Relaxed structures: CuIn3P2S2

In CuIn3P2S2, every P atom was replaced by N, As or Sb. Each began in the structure of CuIn3P2S2, and the atoms and the lattice relaxed within its symmetry.

CuIn3P2S2 (P-4m2), relaxed in PBEsol+D3(BJ) (GPAW):
{"group": "P-4m2", "cell": {"a": 4.019, "c": 11.071}, "sites": [["Cu", "1a", 0, 0, 0], ["In", "1d", 0, 0, 0.5], ["In", "2f", 0.5, 0.5, 0.2316], ["P", "2g", 0, 0.5, 0.3654], ["S", "2g", 0, 0.5, 0.9005]]}

CuIn3P2S2 (P-4m2), relaxed in TM (VASP):
{"group": "P-4m2", "cell": {"a": 4.075, "c": 11.147}, "sites": [["Cu", "1a", 0, 0, 0], ["In", "1d", 0, 0, 0.5], ["In", "2f", 0.5, 0.5, 0.2314], ["P", "2g", 0, 0.5, 0.3652], ["S", "2g", 0, 0.5, 0.9]]}

CuIn3P2S2 (P-4m2), relaxed in r2SCAN+SOC (our DFT code):
{"group": "P-4m2", "cell": {"a": 4.081, "c": 11.26}, "sites": [["Cu", "1a", 0, 0, 0], ["In", "1d", 0, 0, 0.5], ["In", "2f", 0.5, 0.5, 0.2326], ["P", "2g", 0, 0.5, 0.3659], ["S", "2g", 0, 0.5, 0.8981]]}

CuIn3P2S2 (P-4m2), relaxed in HSE12s (our DFT code):
{"group": "P-4m2", "cell": {"a": 4.085, "c": 11.31}, "sites": [["Cu", "1a", 0, 0, 0], ["In", "1d", 0, 0, 0.5], ["In", "2f", 0.5, 0.5, 0.2353], ["P", "2g", 0, 0.5, 0.3673], ["S", "2g", 0, 0.5, 0.8921]]}

CuIn3P2S2 (P-4m2), relaxed in LDA (SIESTA):
{"group": "P-4m2", "cell": {"a": 4.042, "c": 11.137}, "sites": [["Cu", "1a", 0, 0, 0], ["In", "1d", 0, 0, 0.5], ["In", "2f", 0.5, 0.5, 0.2311], ["P", "2g", 0, 0.5, 0.3652], ["S", "2g", 0, 0.5, 0.9015]]}

CuIn3N2S2 (P-4m2), relaxed in PBEsol (our DFT code):
{"group": "P-4m2", "cell": {"a": 3.697, "c": 10.503}, "sites": [["Cu", "1a", 0, 0, 0], ["In", "1d", 0, 0, 0.5], ["In", "2f", 0.5, 0.5, 0.2777], ["N", "2g", 0, 0.5, 0.3888], ["S", "2g", 0, 0.5, 0.8778]]}

CuIn3N2S2 (P-4m2), relaxed in TM (VASP):
{"group": "P-4m2", "cell": {"a": 3.712, "c": 10.526}, "sites": [["Cu", "1a", 0, 0, 0], ["In", "1d", 0, 0, 0.5], ["In", "2f", 0.5, 0.5, 0.279], ["N", "2g", 0, 0.5, 0.3894], ["S", "2g", 0, 0.5, 0.8759]]}

CuIn3N2S2 (P-4m2), relaxed in r2SCAN+SOC (our DFT code):
{"group": "P-4m2", "cell": {"a": 3.712, "c": 10.556}, "sites": [["Cu", "1a", 0, 0, 0], ["In", "1d", 0, 0, 0.5], ["In", "2f", 0.5, 0.5, 0.2788], ["N", "2g", 0, 0.5, 0.3895], ["S", "2g", 0, 0.5, 0.8753]]}

CuIn3N2S2 (P-4m2), relaxed in HSE06 (our DFT code):
{"group": "P-4m2", "cell": {"a": 3.708, "c": 10.595}, "sites": [["Cu", "1a", 0, 0, 0], ["In", "1d", 0, 0, 0.5], ["In", "2f", 0.5, 0.5, 0.2804], ["N", "2g", 0, 0.5, 0.3907], ["S", "2g", 0, 0.5, 0.871]]}

CuIn3N2S2 (P-4m2), relaxed in HSE12s (our DFT code):
{"group": "P-4m2", "cell": {"a": 3.701, "c": 10.585}, "sites": [["Cu", "1a", 0, 0, 0], ["In", "1d", 0, 0, 0.5], ["In", "2f", 0.5, 0.5, 0.2816], ["N", "2g", 0, 0.5, 0.3916], ["S", "2g", 0, 0.5, 0.8685]]}

CuIn3As2S2 (P-4m2), relaxed in r2SCAN (our DFT code):
{"group": "P-4m2", "cell": {"a": 4.169, "c": 11.385}, "sites": [["As", "2g", 0, 0.5, 0.3612], ["Cu", "1a", 0, 0, 0], ["In", "1d", 0, 0, 0.5], ["In", "2f", 0.5, 0.5, 0.2232], ["S", "2g", 0, 0.5, 0.9033]]}

CuIn3As2S2 (P-4m2), relaxed in PBEsol (our DFT code):
{"group": "P-4m2", "cell": {"a": 4.143, "c": 11.332}, "sites": [["As", "2g", 0, 0.5, 0.3606], ["Cu", "1a", 0, 0, 0], ["In", "1d", 0, 0, 0.5], ["In", "2f", 0.5, 0.5, 0.2218], ["S", "2g", 0, 0.5, 0.9062]]}

CuIn3As2S2 (P-4m2), relaxed in TM (VASP):
{"group": "P-4m2", "cell": {"a": 4.166, "c": 11.238}, "sites": [["As", "2g", 0, 0.5, 0.3603], ["Cu", "1a", 0, 0, 0], ["In", "1d", 0, 0, 0.5], ["In", "2f", 0.5, 0.5, 0.2217], ["S", "2g", 0, 0.5, 0.9058]]}

CuIn3As2S2 (P-4m2), relaxed in r2SCAN+SOC (our DFT code):
{"group": "P-4m2", "cell": {"a": 4.167, "c": 11.385}, "sites": [["As", "2g", 0, 0.5, 0.3612], ["Cu", "1a", 0, 0, 0], ["In", "1d", 0, 0, 0.5], ["In", "2f", 0.5, 0.5, 0.2233], ["S", "2g", 0, 0.5, 0.9032]]}

CuIn3As2S2 (P-4m2), relaxed in HSE06 (our DFT code):
{"group": "P-4m2", "cell": {"a": 4.174, "c": 11.434}, "sites": [["As", "2g", 0, 0.5, 0.3623], ["Cu", "1a", 0, 0, 0], ["In", "1d", 0, 0, 0.5], ["In", "2f", 0.5, 0.5, 0.2253], ["S", "2g", 0, 0.5, 0.899]]}

CuIn3As2S2 (P-4m2), relaxed in HSE12s (our DFT code):
{"group": "P-4m2", "cell": {"a": 4.172, "c": 11.434}, "sites": [["As", "2g", 0, 0.5, 0.3627], ["Cu", "1a", 0, 0, 0], ["In", "1d", 0, 0, 0.5], ["In", "2f", 0.5, 0.5, 0.2261], ["S", "2g", 0, 0.5, 0.8971]]}

CuIn3Sb2S2 (P-4m2), relaxed in PBEsol+D3(BJ) (GPAW):
{"group": "P-4m2", "cell": {"a": 4.315, "c": 11.181}, "sites": [["Cu", "1a", 0, 0, 0], ["In", "1d", 0, 0, 0.5], ["In", "2f", 0.5, 0.5, 0.199], ["S", "2g", 0, 0.5, 0.9205], ["Sb", "2g", 0, 0.5, 0.3494]]}

CuIn3Sb2S2 (P-4m2), relaxed in TM (VASP):
{"group": "P-4m2", "cell": {"a": 4.4, "c": 11.152}, "sites": [["Cu", "1a", 0, 0, 0], ["In", "1d", 0, 0, 0.5], ["In", "2f", 0.5, 0.5, 0.1966], ["S", "2g", 0, 0.5, 0.9224], ["Sb", "2g", 0, 0.5, 0.3479]]}

CuIn3Sb2S2 (P-4m2), relaxed in r2SCAN+SOC (our DFT code):
{"group": "P-4m2", "cell": {"a": 4.378, "c": 11.545}, "sites": [["Cu", "1a", 0, 0, 0], ["In", "1d", 0, 0, 0.5], ["In", "2f", 0.5, 0.5, 0.2018], ["S", "2g", 0, 0.5, 0.9159], ["Sb", "2g", 0, 0.5, 0.3508]]}

CuIn3Sb2S2 (P-4m2), relaxed in HSE06 (our DFT code):
{"group": "P-4m2", "cell": {"a": 4.376, "c": 11.619}, "sites": [["Cu", "1a", 0, 0, 0], ["In", "1d", 0, 0, 0.5], ["In", "2f", 0.5, 0.5, 0.2049], ["S", "2g", 0, 0.5, 0.9107], ["Sb", "2g", 0, 0.5, 0.3524]]}

CuIn3Sb2S2 (P-4m2), relaxed in HSE12s (our DFT code):
{"group": "P-4m2", "cell": {"a": 4.376, "c": 11.614}, "sites": [["Cu", "1a", 0, 0, 0], ["In", "1d", 0, 0, 0.5], ["In", "2f", 0.5, 0.5, 0.2056], ["S", "2g", 0, 0.5, 0.9089], ["Sb", "2g", 0, 0.5, 0.3527]]}

CuIn3Sb2S2 (P-4m2), relaxed in LDA (SIESTA):
{"group": "P-4m2", "cell": {"a": 4.344, "c": 11.289}, "sites": [["Cu", "1a", 0, 0, 0], ["In", "1d", 0, 0, 0.5], ["In", "2f", 0.5, 0.5, 0.1993], ["S", "2g", 0, 0.5, 0.9209], ["Sb", "2g", 0, 0.5, 0.3494]]}

CuIn3As2S2 (P-4m2), held on the lattice of CuIn3P2S2, relaxed in r2SCAN (our DFT code):
{"group": "P-4m2", "cell": {"a": 4.084, "c": 11.252}, "sites": [["As", "2g", 0, 0.5, 0.361], ["Cu", "1a", 0, 0, 0], ["In", "1d", 0, 0, 0.5], ["In", "2f", 0.5, 0.5, 0.2227], ["S", "2g", 0, 0.5, 0.9044]]}

CuIn3As2S2 (P-4m2), held on the lattice of CuIn3P2S2, relaxed in PBEsol (our DFT code):
{"group": "P-4m2", "cell": {"a": 4.06, "c": 11.183}, "sites": [["As", "2g", 0, 0.5, 0.3604], ["Cu", "1a", 0, 0, 0], ["In", "1d", 0, 0, 0.5], ["In", "2f", 0.5, 0.5, 0.2214], ["S", "2g", 0, 0.5, 0.907]]}

CuIn3As2S2 (P-4m2), held on the lattice of CuIn3P2S2, relaxed in TM (VASP):
{"group": "P-4m2", "cell": {"a": 4.077, "c": 11.138}, "sites": [["As", "2g", 0, 0.5, 0.3603], ["Cu", "1a", 0, 0, 0], ["In", "1d", 0, 0, 0.5], ["In", "2f", 0.5, 0.5, 0.2213], ["S", "2g", 0, 0.5, 0.9064]]}

CuIn3As2S2 (P-4m2), held on the lattice of CuIn3P2S2, relaxed in r2SCAN+SOC (our DFT code):
{"group": "P-4m2", "cell": {"a": 4.083, "c": 11.25}, "sites": [["As", "2g", 0, 0.5, 0.361], ["Cu", "1a", 0, 0, 0], ["In", "1d", 0, 0, 0.5], ["In", "2f", 0.5, 0.5, 0.2227], ["S", "2g", 0, 0.5, 0.9043]]}

CuIn3As2S2 (P-4m2), held on the lattice of CuIn3P2S2, relaxed in HSE06 (our DFT code):
{"group": "P-4m2", "cell": {"a": 4.088, "c": 11.296}, "sites": [["As", "2g", 0, 0.5, 0.3619], ["Cu", "1a", 0, 0, 0], ["In", "1d", 0, 0, 0.5], ["In", "2f", 0.5, 0.5, 0.2242], ["S", "2g", 0, 0.5, 0.9009]]}

CuIn3As2S2 (P-4m2), held on the lattice of CuIn3P2S2, relaxed in HSE12s (our DFT code):
{"group": "P-4m2", "cell": {"a": 4.087, "c": 11.303}, "sites": [["As", "2g", 0, 0.5, 0.3622], ["Cu", "1a", 0, 0, 0], ["In", "1d", 0, 0, 0.5], ["In", "2f", 0.5, 0.5, 0.2249], ["S", "2g", 0, 0.5, 0.8993]]}
